Relaxed structures from a DFT study of an adatom of Hf on free-standing monolayer 2H-WS2

They can include metastable forms and reference structures, such as a clean host or a free molecule. Learned potentials proposed many of the starting structures, and made any amorphous part.

A slab (HfS72W36, charge -1, net moment 1 μB), relaxed in HSE06:
109
Lattice="18.9535 0 0 -9.4768 16.4142 0 0 0 19" pbc="T T F"
S 3.133 1.808 7.4
S 6.317 1.822 7.362
S 9.495 1.829 7.381
S 12.665 1.833 7.448
S -0.071 1.92 7.446
S 1.566 4.601 7.377
S 4.737 4.559 7.362
S 7.91 4.566 7.375
S 11.071 4.563 7.414
S -3.171 7.287 7.429
S -0.017 7.299 7.395
S 3.16 7.32 7.363
S 6.331 7.308 7.382
S 9.488 7.306 7.414
S 12.634 7.294 7.433
S -4.752 10.024 7.429
S -1.587 10.027 7.393
S 1.584 10.042 7.379
S 4.753 10.053 7.396
S 7.92 10.051 7.448
S -3.164 12.75 7.395
S 0.012 12.764 7.379
S 3.193 12.786 7.422
S -7.851 15.393 7.447
S -4.71 15.47 7.378
S -1.557 15.49 7.363
S 1.607 15.504 7.396
S 14.22 4.539 7.464
S -1.609 4.551 7.464
S 11.042 10.045 7.464
S -6.34 12.745 7.465
S 6.37 12.814 7.53
S 4.806 15.524 7.53
S 15.802 1.774 7.574
S 9.438 12.797 7.574
S 8.03 15.578 7.817
W 4.741 2.737 8.922
W 7.895 2.734 8.924
W 3.17 5.502 8.92
W 6.316 5.47 8.924
W 1.579 8.219 8.934
W 4.737 8.212 8.933
W 0.002 10.944 8.94
W -1.569 13.672 8.934
W -3.127 16.408 8.92
W 0.003 16.41 8.933
W 12.611 0.002 8.999
W 0.374 0.217 9.026
W 11.049 2.739 8.97
W 1.552 2.816 8.96
W -3.167 5.489 9.015
W 0.004 5.499 8.974
W 9.476 5.47 8.956
W 12.63 5.474 8.994
W -4.739 8.206 8.989
W -1.58 8.217 8.964
W 7.897 8.199 8.97
W 11.056 8.201 8.994
W -6.306 10.926 9.015
W -3.151 10.937 8.964
W 3.155 10.942 8.953
W 6.307 10.92 8.999
W -4.713 13.668 8.974
W 1.576 13.675 8.953
W 4.72 13.667 9.05
W -6.262 16.35 8.961
W 14.2 2.742 9.056
W 17.34 2.789 9.082
W 9.475 10.926 9.056
W 11.085 13.621 9.082
W 15.745 0.001 9.198
W 7.874 13.634 9.198
S 3.173 1.832 10.487
S 6.318 1.824 10.475
S 9.452 1.818 10.496
S 1.619 4.629 10.513
S 4.739 4.559 10.475
S 7.882 4.55 10.489
S 11.033 4.558 10.53
S -3.151 7.325 10.548
S 0.014 7.325 10.515
S 3.163 7.309 10.487
S 6.301 7.276 10.496
S 9.464 7.275 10.53
S -4.709 10.023 10.548
S -1.563 10.04 10.515
S 1.573 10.028 10.499
S 4.708 9.998 10.518
S 3.109 12.737 10.542
S -3.126 12.763 10.515
S -0.005 12.762 10.499
S -4.659 15.501 10.513
S -1.566 15.498 10.487
S 1.536 15.493 10.518
S 12.583 1.826 10.566
S -1.575 4.647 10.587
S 14.195 4.59 10.58
S 12.634 7.294 10.551
S 7.873 9.983 10.566
S 11.073 9.997 10.58
S 6.226 12.643 10.625
S -6.24 12.727 10.588
S 4.586 15.484 10.625
S 15.757 1.875 10.671
S 0.034 2.067 10.699
S 9.502 12.707 10.671
S -7.67 15.409 10.699
S 7.306 15.161 11.141
Hf 9.243 16.28 11.638

A slab (HfS72W36, charge -1, net moment 5 μB), relaxed in HSE06:
109
Lattice="18.9535 0 0 -9.4768 16.4142 0 0 0 19" pbc="T T F"
S 3.159 1.824 7.135
S 6.314 1.822 7.13
S 9.477 1.822 7.127
S 12.64 1.822 7.13
S 15.795 1.824 7.135
S -1.578 4.557 7.133
S 1.579 4.557 7.133
S 4.735 4.556 7.13
S 7.896 4.559 7.126
S 11.058 4.559 7.126
S 14.219 4.556 7.13
S -3.157 7.295 7.128
S 0 7.29 7.133
S 3.158 7.295 7.128
S 6.317 7.296 7.127
S 9.477 7.297 7.126
S 12.637 7.296 7.127
S -4.737 10.032 7.128
S -1.579 10.031 7.129
S 1.579 10.031 7.129
S 4.738 10.032 7.128
S 7.899 10.035 7.13
S 11.055 10.035 7.13
S -6.32 12.769 7.133
S -3.163 12.769 7.133
S 0 12.766 7.129
S 3.164 12.769 7.133
S 6.32 12.769 7.133
S 9.477 12.766 7.135
S -4.741 15.503 7.133
S -1.58 15.501 7.128
S 1.58 15.501 7.128
S 4.742 15.503 7.133
S 0 1.818 7.159
S -7.902 15.505 7.159
S 7.902 15.505 7.159
W 0 0 8.694
W 3.169 0.008 8.697
W 9.477 -0.002 8.685
W 15.785 0.008 8.697
W 1.591 2.74 8.697
W 4.739 2.736 8.692
W 7.898 2.735 8.684
W 11.056 2.735 8.684
W 14.215 2.736 8.692
W 17.362 2.74 8.697
W -3.158 5.474 8.688
W 0 5.467 8.694
W 3.158 5.474 8.688
W 6.318 5.472 8.684
W 9.477 5.471 8.682
W 12.636 5.472 8.684
W -4.737 8.208 8.685
W -1.579 8.208 8.687
W 1.58 8.208 8.687
W 4.737 8.208 8.685
W 7.897 8.207 8.684
W 11.057 8.207 8.684
W -6.315 10.942 8.688
W -3.158 10.942 8.687
W 0 10.943 8.687
W 3.158 10.942 8.688
W 6.315 10.942 8.688
W 9.477 10.942 8.692
W -4.742 13.68 8.694
W -1.579 13.678 8.687
W 1.579 13.678 8.688
W 4.742 13.68 8.694
W 7.899 13.666 8.697
W 11.055 13.666 8.697
W -3.157 16.412 8.688
W 3.157 16.412 8.688
S 6.322 1.824 10.246
S 9.477 1.824 10.242
S 12.632 1.824 10.246
S 4.741 4.563 10.246
S 7.898 4.56 10.24
S 11.056 4.56 10.24
S 14.213 4.563 10.246
S -3.159 7.298 10.246
S 0 7.295 10.246
S 3.159 7.298 10.246
S 6.318 7.295 10.242
S 9.477 7.294 10.24
S 12.636 7.295 10.242
S -4.736 10.029 10.246
S -1.579 10.031 10.246
S 1.579 10.031 10.246
S 4.736 10.029 10.246
S 7.896 10.027 10.246
S 11.058 10.027 10.246
S -3.158 12.766 10.246
S 0 12.766 10.246
S 3.159 12.766 10.246
S -1.577 15.501 10.246
S 1.577 15.501 10.246
S 3.165 1.827 10.263
S 15.788 1.827 10.263
S -1.585 4.567 10.255
S 1.585 4.567 10.255
S -6.314 12.758 10.255
S 6.314 12.758 10.255
S 9.477 12.759 10.263
S -4.729 15.503 10.255
S 4.729 15.503 10.255
S 0 1.887 10.361
S -7.842 15.47 10.361
S 7.843 15.471 10.36
Hf 0 0 11.874

A slab (HfS72W36, charge -1, net moment 3 μB), relaxed in HSE06:
109
Lattice="18.9535 0 0 -9.4768 16.4142 0 0 0 19" pbc="T T F"
S 3.167 1.829 7.291
S 6.332 1.828 7.283
S 9.502 1.83 7.307
S 1.575 4.578 7.301
S 4.75 4.57 7.284
S 7.919 4.572 7.299
S 11.077 4.564 7.336
S -3.169 7.283 7.345
S -0.013 7.289 7.315
S 3.161 7.311 7.289
S 6.336 7.314 7.307
S 9.491 7.311 7.336
S -4.754 10.028 7.345
S -1.59 10.024 7.315
S 1.579 10.035 7.304
S 4.748 10.048 7.322
S -3.17 12.757 7.314
S 0.004 12.763 7.304
S 3.181 12.779 7.342
S -4.725 15.489 7.3
S -1.565 15.496 7.288
S 1.599 15.502 7.321
S 12.671 1.829 7.368
S -0.026 1.875 7.356
S -1.598 4.532 7.372
S 14.227 4.533 7.38
S 12.637 7.296 7.352
S 7.919 10.059 7.369
S 11.039 10.054 7.38
S -6.35 12.764 7.372
S 6.356 12.809 7.446
S -7.866 15.453 7.355
S 4.794 15.514 7.445
S 15.808 1.758 7.477
S 9.427 12.811 7.478
S 7.945 15.53 7.63
W 6.34 0.002 8.843
W 4.754 2.744 8.842
W 7.906 2.741 8.849
W 3.172 5.489 8.844
W 6.327 5.476 8.849
W 3.2 0.006 8.863
W 9.476 -0.002 8.858
W 12.61 -0.001 8.92
W 0.192 0.11 8.929
W 11.059 2.739 8.892
W 1.605 2.768 8.864
W -3.158 5.478 8.925
W 0.006 5.479 8.886
W 9.484 5.475 8.879
W 12.639 5.473 8.912
W -4.737 8.208 8.906
W -1.58 8.209 8.882
W 1.578 8.209 8.857
W 4.737 8.207 8.859
W 7.901 8.208 8.893
W 11.059 8.209 8.912
W -6.311 10.94 8.924
W -3.157 10.941 8.882
W -0.004 10.94 8.863
W 3.148 10.937 8.878
W 6.305 10.921 8.92
W -4.729 13.68 8.885
W -1.578 13.676 8.857
W 1.569 13.672 8.877
W -1.58 2.749 8.971
W 14.216 2.733 8.97
W 9.475 10.945 8.97
W -7.885 13.671 8.971
W 4.708 13.661 8.968
W 7.855 13.658 9.113
W 6.278 16.388 9.112
S 3.197 1.846 10.419
S 6.328 1.829 10.399
S 9.461 1.821 10.421
S 1.617 4.589 10.421
S 4.749 4.565 10.399
S 7.892 4.556 10.415
S 0.012 7.306 10.432
S 3.16 7.296 10.412
S 6.308 7.283 10.422
S -1.572 10.035 10.434
S 1.567 10.02 10.423
S 4.706 9.996 10.442
S -3.143 12.772 10.431
S -0.015 12.761 10.423
S -4.693 15.52 10.42
S -1.578 15.503 10.411
S 1.533 15.492 10.441
S 12.599 1.824 10.485
S -1.563 4.606 10.485
S 11.045 4.56 10.452
S 14.209 4.582 10.493
S -3.149 7.314 10.464
S 9.472 7.284 10.452
S 12.639 7.297 10.467
S -4.717 10.03 10.463
S 7.88 9.999 10.486
S 11.074 10.014 10.493
S 6.222 12.65 10.541
S 3.101 12.733 10.467
S -6.268 12.757 10.485
S 4.589 15.478 10.541
S 15.786 1.861 10.578
S 0.056 1.972 10.568
S 9.505 12.741 10.578
S -7.738 15.476 10.567
S 7.298 15.158 11.073
Hf 9.242 16.276 11.717

A slab (HfS72W36, charge -2, net moment 2 μB), relaxed in r2SCAN+rVV10:
109
Lattice="19.0199 0 0 -9.5099 16.4717 0 0 0 19" pbc="T T F"
S 3.194 1.843 7.109
S 6.34 1.83 7.13
S 9.517 1.827 7.128
S 4.758 4.57 7.125
S 7.931 4.572 7.119
S 11.103 4.57 7.129
S -3.166 7.313 7.135
S -0.003 7.307 7.133
S 3.167 7.319 7.116
S 6.343 7.318 7.115
S 9.515 7.316 7.119
S 12.685 7.314 7.128
S -4.755 10.068 7.126
S -1.588 10.066 7.127
S 1.583 10.067 7.122
S 4.754 10.068 7.116
S 7.93 10.064 7.125
S 11.094 10.064 7.13
S -3.187 12.82 7.134
S -0.002 12.813 7.127
S 3.181 12.82 7.133
S 9.511 12.783 7.109
S -1.588 15.554 7.127
S 1.593 15.556 7.135
S 12.697 1.829 7.152
S 15.862 1.823 7.179
S -1.58 4.541 7.174
S 1.579 4.548 7.151
S 14.274 4.56 7.151
S -6.367 12.831 7.153
S 6.36 12.829 7.15
S -4.787 15.569 7.153
S 4.787 15.568 7.174
S -0.002 1.761 7.275
S -7.99 15.593 7.265
S 7.985 15.592 7.277
W 6.343 0.001 8.689
W 3.16 0.098 8.704
W 1.668 2.699 8.702
W 4.756 2.746 8.701
W 7.932 2.747 8.686
W 11.094 2.745 8.697
W 14.273 2.74 8.73
W -3.171 5.494 8.709
W 0 5.488 8.713
W 3.178 5.496 8.683
W 6.347 5.491 8.68
W 9.512 5.488 8.684
W 12.679 5.49 8.696
W -4.755 8.237 8.69
W -1.58 8.238 8.692
W 1.585 8.236 8.684
W 4.756 8.234 8.676
W 7.927 8.228 8.68
W 11.097 8.227 8.686
W -3.17 10.984 8.69
W -0.001 10.981 8.687
W 3.169 10.98 8.684
W 6.338 10.971 8.683
W 9.509 10.978 8.701
W 12.68 10.977 8.689
W -4.768 13.733 8.708
W -1.589 13.724 8.69
W 1.585 13.72 8.693
W 4.758 13.726 8.713
W 8.005 13.675 8.702
W 11.005 13.684 8.704
W -0.001 16.47 8.69
W 3.167 16.469 8.71
W 15.846 0.04 8.764
W 17.398 2.727 8.764
W 0.005 -0.001 8.936
S 1.612 4.572 10.248
S 4.764 4.587 10.248
S 7.927 4.577 10.246
S 3.174 7.324 10.243
S 6.341 7.319 10.24
S 9.509 7.316 10.246
S 1.585 10.065 10.246
S 4.753 10.06 10.243
S 7.918 10.05 10.248
S -6.364 12.803 10.249
S 6.356 12.788 10.249
S -4.762 15.58 10.248
S 3.202 1.85 10.331
S 6.352 1.831 10.253
S 9.508 1.828 10.253
S 12.665 1.829 10.273
S 15.829 1.841 10.348
S -1.592 4.603 10.285
S 11.09 4.577 10.254
S 14.258 4.587 10.273
S -3.169 7.333 10.258
S 0.007 7.329 10.257
S 12.68 7.322 10.253
S -4.754 10.068 10.252
S -1.584 10.07 10.253
S 11.099 10.053 10.252
S -3.175 12.813 10.256
S -0.003 12.807 10.253
S 3.166 12.8 10.257
S 9.508 12.771 10.33
S 1.574 15.548 10.259
S 4.728 15.548 10.285
S -1.588 15.553 10.253
S 0.005 1.974 10.516
S 7.805 15.478 10.517
S -7.842 15.504 10.61
Hf 18.978 0.025 11.891

A slab (HfS72W36, charge -2, net moment 2 μB), relaxed in r2SCAN+rVV10:
109
Lattice="19.0199 0 0 -9.5099 16.4717 0 0 0 19" pbc="T T F"
S 3.16 1.823 7.325
S 6.339 1.83 7.298
S 9.527 1.832 7.315
S 1.58 4.594 7.315
S 4.756 4.573 7.297
S 7.937 4.581 7.308
S 11.11 4.576 7.337
S -3.18 7.311 7.345
S -0.013 7.317 7.321
S 3.17 7.34 7.295
S 6.35 7.332 7.313
S 9.519 7.331 7.336
S -4.768 10.062 7.346
S -1.593 10.062 7.319
S 1.586 10.073 7.308
S 4.765 10.086 7.326
S -3.18 12.802 7.322
S 0.006 12.809 7.309
S 3.195 12.826 7.35
S -4.742 15.542 7.317
S -1.568 15.547 7.297
S 1.608 15.555 7.328
S 12.708 1.831 7.371
S -0.048 1.902 7.364
S -1.606 4.557 7.379
S 14.272 4.552 7.378
S 12.679 7.319 7.35
S 7.94 10.087 7.369
S 11.079 10.082 7.377
S -6.366 12.803 7.379
S 6.379 12.853 7.44
S -7.89 15.479 7.368
S 4.813 15.569 7.442
S 15.86 1.778 7.478
S 9.471 12.843 7.477
S 8.048 15.626 7.718
W 4.76 2.747 8.866
W 7.924 2.743 8.863
W 11.093 2.746 8.9
W 1.566 2.787 8.897
W -3.176 5.503 8.931
W 0.005 5.504 8.9
W 3.184 5.518 8.858
W 6.339 5.489 8.862
W 9.514 5.492 8.886
W 12.677 5.491 8.915
W -4.756 8.235 8.91
W -1.587 8.241 8.89
W 1.584 8.243 8.868
W 4.75 8.24 8.869
W 7.925 8.231 8.899
W 11.095 8.231 8.915
W -6.332 10.97 8.931
W -3.166 10.976 8.89
W -0.001 10.981 8.872
W 3.161 10.976 8.887
W 6.326 10.964 8.929
W -4.742 13.724 8.902
W -1.58 13.721 8.869
W 1.577 13.72 8.888
W -6.314 16.434 8.899
W -3.14 16.47 8.86
W 0.002 16.464 8.871
W 3.151 16.467 8.93
W 0.328 0.193 8.972
W 14.256 2.747 8.972
W -1.602 2.774 8.988
W 9.507 10.97 8.971
W 4.734 13.713 8.975
W 11.109 13.693 8.988
W 7.89 13.683 9.102
W 6.289 16.46 9.104
S 3.191 1.843 10.45
S 6.343 1.831 10.422
S 9.492 1.825 10.436
S 1.622 4.624 10.444
S 4.757 4.578 10.421
S 7.916 4.57 10.428
S 0.01 7.339 10.446
S 3.171 7.332 10.429
S 6.327 7.307 10.435
S -1.575 10.071 10.447
S 1.574 10.059 10.438
S -3.15 12.81 10.447
S -0.011 12.804 10.439
S -4.696 15.564 10.447
S -1.575 15.551 10.431
S 12.639 1.832 10.496
S -1.581 4.64 10.505
S 11.08 4.575 10.462
S 14.251 4.6 10.502
S -3.163 7.344 10.474
S 9.502 7.307 10.461
S 12.68 7.32 10.475
S 4.725 10.036 10.456
S 7.906 10.028 10.495
S 11.109 10.04 10.502
S -4.732 10.059 10.474
S -6.283 12.782 10.507
S 3.121 12.782 10.478
S 1.546 15.545 10.457
S 15.822 1.866 10.588
S 6.254 12.703 10.556
S 9.526 12.765 10.587
S 4.621 15.534 10.557
S 0.027 2.047 10.656
S -7.729 15.471 10.657
S 7.41 15.254 11.038
Hf 9.338 16.377 11.705

A slab (HfS72W36, charge -2, net moment 2 μB), relaxed in r2SCAN+rVV10:
109
Lattice="19.0199 0 0 -9.5099 16.4717 0 0 0 19" pbc="T T F"
S 3.208 1.844 7.222
S -0.015 1.849 7.327
S 6.364 1.831 7.265
S 9.545 1.833 7.304
S 1.579 4.582 7.269
S 4.775 4.585 7.252
S 7.956 4.583 7.282
S 11.126 4.574 7.332
S -3.182 7.307 7.335
S -0.018 7.317 7.29
S 3.171 7.336 7.259
S 6.364 7.335 7.284
S 9.534 7.329 7.321
S 12.686 7.317 7.344
S -4.776 10.07 7.339
S -1.603 10.064 7.303
S 1.579 10.075 7.287
S 4.76 10.083 7.296
S 7.952 10.085 7.345
S -3.193 12.809 7.308
S -0.001 12.812 7.298
S 3.195 12.831 7.333
S -4.77 15.553 7.297
S -1.574 15.551 7.281
S 1.611 15.556 7.32
S 12.725 1.832 7.372
S -1.604 4.54 7.352
S 14.283 4.539 7.371
S 11.082 10.087 7.362
S -6.393 12.82 7.368
S 6.388 12.852 7.44
S -7.943 15.535 7.351
S 15.872 1.724 7.49
S 9.434 12.864 7.47
S 4.839 15.58 7.472
S 7.956 15.572 7.494
W 6.352 0.006 8.831
W 3.156 0.088 8.821
W 1.664 2.724 8.804
W 4.772 2.756 8.82
W 7.936 2.75 8.841
W 3.186 5.501 8.811
W 6.352 5.491 8.83
W 1.584 8.234 8.836
W 4.753 8.234 8.836
W 12.651 0.006 8.926
W 0.06 0.072 8.926
W 11.108 2.746 8.895
W -3.167 5.489 8.916
W 0 5.492 8.86
W 9.521 5.49 8.872
W 12.694 5.489 8.911
W -4.753 8.24 8.901
W -1.584 8.239 8.871
W 7.935 8.231 8.875
W 11.101 8.238 8.905
W 6.331 10.934 8.9
W -3.172 10.985 8.879
W -0.009 10.978 8.855
W 3.159 10.976 8.865
W 12.674 10.982 8.921
W -4.769 13.729 8.881
W -1.592 13.729 8.854
W 1.575 13.72 8.877
W -0.001 16.466 8.86
W -1.561 2.747 8.957
W 14.273 2.743 8.971
W 9.508 10.969 8.951
W 4.735 13.7 8.966
W 11.079 13.738 8.965
W 7.864 13.798 9.098
W 6.426 16.373 9.143
S 6.344 1.837 10.389
S 9.495 1.829 10.425
S 3.21 1.867 10.429
S 1.628 4.57 10.373
S 4.762 4.582 10.38
S 7.919 4.573 10.409
S 0.018 7.324 10.416
S 3.171 7.31 10.389
S 6.331 7.305 10.406
S 9.506 7.307 10.446
S 1.572 10.05 10.41
S 4.722 10.025 10.43
S -1.579 10.069 10.432
S -3.168 12.825 10.431
S -0.02 12.804 10.421
S -4.765 15.605 10.388
S -1.598 15.56 10.411
S 12.658 1.832 10.493
S -1.558 4.615 10.471
S 11.088 4.577 10.454
S 14.272 4.596 10.501
S -3.155 7.337 10.457
S 12.686 7.323 10.468
S 7.912 10.027 10.471
S -4.739 10.071 10.462
S 11.105 10.051 10.494
S 6.252 12.678 10.527
S -6.316 12.814 10.482
S 3.118 12.773 10.466
S 1.541 15.542 10.451
S 4.629 15.528 10.539
S 15.883 1.838 10.582
S 0.053 1.952 10.553
S 9.511 12.8 10.557
S -7.882 15.562 10.58
S 7.334 15.15 11.242
Hf 9.202 16.398 11.778

A slab (HfS72W36, charge -2, net moment 4 μB), relaxed in r2SCAN+rVV10:
109
Lattice="19.0199 0 0 -9.5099 16.4717 0 0 0 19" pbc="T T F"
S 3.178 1.834 7.249
S 6.352 1.832 7.256
S 9.534 1.836 7.282
S 12.713 1.837 7.336
S -0.025 1.861 7.308
S -1.604 4.547 7.327
S 14.278 4.55 7.342
S 1.578 4.583 7.271
S 4.763 4.583 7.256
S 7.944 4.586 7.275
S 11.116 4.581 7.308
S -3.178 7.308 7.313
S -0.012 7.314 7.283
S 3.173 7.333 7.263
S 6.358 7.337 7.282
S 9.526 7.335 7.308
S 12.682 7.321 7.321
S -4.77 10.064 7.313
S -1.595 10.06 7.285
S 1.586 10.071 7.278
S 4.764 10.085 7.292
S 7.948 10.09 7.337
S 11.08 10.089 7.342
S -6.374 12.808 7.327
S -3.181 12.803 7.283
S 0.006 12.809 7.278
S 3.199 12.827 7.315
S -7.91 15.519 7.308
S -4.751 15.546 7.271
S -1.573 15.552 7.263
S 1.606 15.554 7.292
S 6.398 12.861 7.431
S 4.828 15.581 7.431
S 15.86 1.736 7.451
S 9.434 12.866 7.451
S 7.96 15.576 7.462
W 3.189 0.018 8.829
W 6.353 0.001 8.819
W 7.93 2.747 8.827
W 1.611 2.751 8.829
W 4.765 2.751 8.816
W 3.178 5.5 8.819
W 6.344 5.493 8.827
W 1.584 8.234 8.832
W 4.753 8.239 8.837
W -0.005 10.978 8.839
W -1.586 13.726 8.832
W 0.002 16.467 8.837
W 12.648 0.01 8.893
W 0.102 0.058 8.867
W -1.576 2.755 8.924
W 11.101 2.751 8.868
W 14.259 2.75 8.936
W -3.168 5.49 8.893
W -0.001 5.491 8.854
W 9.517 5.494 8.856
W 12.689 5.492 8.885
W -4.751 8.237 8.877
W -1.584 8.236 8.855
W 7.933 8.237 8.868
W 11.101 8.242 8.885
W 6.333 10.947 8.893
W -6.338 10.981 8.893
W -3.168 10.981 8.855
W 3.163 10.977 8.855
W 9.512 10.973 8.936
W -7.911 13.728 8.924
W -4.755 13.725 8.854
W 1.579 13.721 8.855
W 4.733 13.713 8.942
W 7.884 13.823 9.084
W 6.404 16.387 9.084
S 3.2 1.847 10.399
S 6.344 1.832 10.38
S 9.496 1.829 10.402
S 1.612 4.586 10.392
S 4.76 4.577 10.38
S 7.918 4.571 10.396
S 11.087 4.578 10.431
S -3.158 7.335 10.437
S 0.011 7.324 10.408
S 3.17 7.317 10.391
S 6.332 7.309 10.402
S 9.509 7.311 10.431
S 12.685 7.323 10.444
S 4.725 10.036 10.426
S -4.736 10.068 10.437
S -1.579 10.069 10.412
S 1.573 10.055 10.401
S -3.161 12.818 10.407
S -0.015 12.806 10.401
S 3.123 12.783 10.448
S 1.545 15.545 10.426
S -4.732 15.574 10.392
S -1.587 15.557 10.391
S 12.652 1.835 10.461
S 15.858 1.843 10.533
S 0.043 1.926 10.509
S -1.569 4.608 10.457
S 14.265 4.595 10.471
S 7.916 10.038 10.461
S 11.113 10.055 10.471
S 6.266 12.708 10.506
S -6.303 12.808 10.457
S 9.526 12.811 10.533
S -7.82 15.545 10.509
S 4.629 15.543 10.506
S 7.332 15.214 11.223
Hf 9.279 16.337 11.751

A slab (HfS72W36, charge -2, net moment 6 μB), relaxed in r2SCAN+rVV10:
109
Lattice="19.0199 0 0 -9.5099 16.4717 0 0 0 19" pbc="T T F"
S 3.171 1.83 7.13
S 6.336 1.828 7.131
S 9.51 1.828 7.124
S 12.685 1.828 7.131
S 15.849 1.83 7.13
S -1.583 4.569 7.136
S 1.584 4.569 7.136
S 4.752 4.572 7.131
S 7.923 4.574 7.124
S 11.098 4.574 7.124
S 14.269 4.572 7.131
S -3.167 7.32 7.129
S 0 7.315 7.131
S 3.168 7.32 7.129
S 6.339 7.321 7.124
S 9.51 7.323 7.124
S 12.681 7.321 7.124
S -4.753 10.068 7.129
S -1.585 10.065 7.129
S 1.585 10.065 7.129
S 4.754 10.068 7.129
S 7.926 10.07 7.131
S 11.094 10.07 7.131
S -6.344 12.815 7.136
S -3.174 12.813 7.131
S 0 12.811 7.129
S 3.175 12.813 7.131
S 6.345 12.815 7.136
S 9.51 12.81 7.13
S -4.76 15.557 7.136
S -1.586 15.554 7.129
S 1.587 15.554 7.129
S 4.761 15.558 7.136
S 0 1.822 7.171
S -7.931 15.56 7.171
S 7.933 15.56 7.172
W 0.001 0 8.718
W 3.181 0.017 8.704
W 9.51 0.002 8.687
W 15.839 0.018 8.704
W 1.606 2.745 8.704
W 4.751 2.742 8.695
W 7.929 2.744 8.686
W 11.091 2.744 8.686
W 14.269 2.742 8.695
W 17.414 2.744 8.704
W -3.168 5.492 8.692
W 0 5.49 8.699
W 3.169 5.492 8.692
W 6.341 5.494 8.686
W 9.51 5.49 8.683
W 12.679 5.494 8.686
W -1.58 8.236 8.69
W 1.581 8.236 8.69
W 4.757 8.234 8.688
W 7.923 8.232 8.686
W 11.098 8.232 8.686
W 14.263 8.234 8.688
W -6.337 10.98 8.692
W -3.167 10.984 8.691
W 0 10.981 8.69
W 3.168 10.984 8.69
W 6.338 10.981 8.692
W 9.51 10.986 8.696
W -4.754 13.726 8.699
W -1.586 13.722 8.69
W 1.587 13.722 8.69
W 4.755 13.726 8.699
W 7.936 13.708 8.704
W 11.084 13.707 8.704
W -3.168 16.469 8.691
W 3.169 16.469 8.691
S 9.51 1.83 10.248
S 7.926 4.575 10.245
S 11.095 4.575 10.245
S 6.341 7.32 10.248
S 9.51 7.32 10.245
S 12.68 7.32 10.248
S 3.179 1.835 10.277
S 6.346 1.831 10.251
S 12.675 1.831 10.251
S 15.841 1.835 10.277
S -1.591 4.582 10.261
S 1.592 4.582 10.262
S 4.759 4.579 10.251
S 14.261 4.579 10.251
S -3.169 7.324 10.251
S 0 7.322 10.254
S 3.17 7.324 10.251
S -4.751 10.064 10.251
S -1.584 10.066 10.252
S 1.585 10.066 10.252
S 4.752 10.064 10.251
S 7.924 10.06 10.251
S 11.097 10.06 10.251
S -6.337 12.802 10.262
S -3.168 12.81 10.254
S 0 12.81 10.252
S 3.169 12.81 10.254
S 6.337 12.802 10.262
S 9.51 12.8 10.278
S -4.745 15.558 10.262
S -1.582 15.554 10.251
S 1.583 15.554 10.251
S 4.746 15.558 10.262
S 0 1.895 10.367
S -7.868 15.523 10.368
S 7.869 15.524 10.367
Hf 0 -0.001 11.876

A slab (HfS72W36), relaxed in r2SCAN+rVV10:
109
Lattice="19.0199 0 0 -9.5099 16.4717 0 0 0 19" pbc="T T F"
S 15.867 1.82 6.71
S -1.577 4.631 6.736
S 4.711 15.522 6.737
S 0.018 1.827 6.775
S 3.169 1.843 6.809
S 6.345 1.834 6.811
S 9.522 1.832 6.801
S 12.72 1.846 6.784
S 14.272 4.533 6.783
S 1.597 4.58 6.798
S 4.763 4.577 6.812
S 7.935 4.573 6.811
S 11.108 4.568 6.802
S -3.174 7.334 6.786
S 0.008 7.334 6.797
S 3.176 7.323 6.809
S 6.348 7.316 6.813
S 9.517 7.313 6.811
S 12.685 7.309 6.801
S -4.762 10.071 6.803
S -1.589 10.074 6.799
S 1.584 10.067 6.805
S 4.756 10.06 6.809
S 7.928 10.058 6.812
S 11.094 10.06 6.811
S -6.35 12.815 6.81
S -3.179 12.817 6.805
S -0.008 12.811 6.799
S 3.162 12.798 6.797
S 6.342 12.798 6.798
S 9.499 12.806 6.809
S 7.937 15.543 6.774
S -7.932 15.561 6.803
S -4.763 15.564 6.81
S -1.593 15.56 6.804
S 1.572 15.554 6.787
W 19.002 0.01 8.339
W 14.364 2.688 8.343
W -1.615 2.808 8.255
W -3.16 5.484 8.331
W -0.003 5.496 8.349
W 4.749 13.726 8.348
W 3.181 16.467 8.332
W 6.272 16.466 8.255
W 3.159 0.009 8.371
W 6.337 0.004 8.371
W 9.512 0.001 8.36
W 4.758 2.748 8.375
W 7.939 2.743 8.371
W 11.125 2.736 8.355
W 1.582 2.766 8.362
W 3.174 5.495 8.371
W 6.349 5.488 8.376
W 9.525 5.482 8.371
W 12.703 5.469 8.355
W -4.755 8.234 8.36
W -1.586 8.24 8.356
W 1.586 8.238 8.368
W 4.76 8.233 8.374
W 7.932 8.229 8.376
W 11.104 8.225 8.371
W -3.175 10.984 8.365
W -0.004 10.984 8.365
W 3.168 10.98 8.368
W 6.339 10.975 8.371
W 9.509 10.976 8.375
W 12.676 10.982 8.371
W -4.763 13.732 8.37
W -1.59 13.729 8.365
W 1.581 13.726 8.357
W 7.906 13.718 8.361
W 11.082 13.732 8.37
S 3.162 1.84 9.93
S 6.349 1.832 9.935
S 9.538 1.827 9.925
S 12.753 1.815 9.898
S -0.043 1.854 9.919
S 14.316 4.52 9.898
S -1.616 4.557 9.9
S 1.578 4.592 9.925
S 4.759 4.578 9.937
S 7.94 4.57 9.936
S 11.124 4.559 9.925
S -3.17 7.308 9.91
S -0.008 7.317 9.922
S 3.17 7.324 9.934
S 6.346 7.317 9.939
S 9.523 7.31 9.936
S 12.698 7.298 9.925
S -4.756 10.062 9.927
S -1.59 10.065 9.925
S 1.58 10.069 9.93
S 4.753 10.065 9.934
S 7.925 10.062 9.937
S 11.098 10.058 9.934
S -6.35 12.816 9.932
S -3.175 12.814 9.929
S -0.001 12.816 9.925
S 3.169 12.82 9.922
S 6.323 12.809 9.925
S 9.497 12.813 9.93
S -7.95 15.571 9.92
S -4.764 15.563 9.932
S -1.582 15.559 9.928
S 1.597 15.564 9.91
S 4.756 15.593 9.9
S 7.884 15.581 9.919
Hf 16.505 1.451 10.592
S 15.249 2.16 12.29
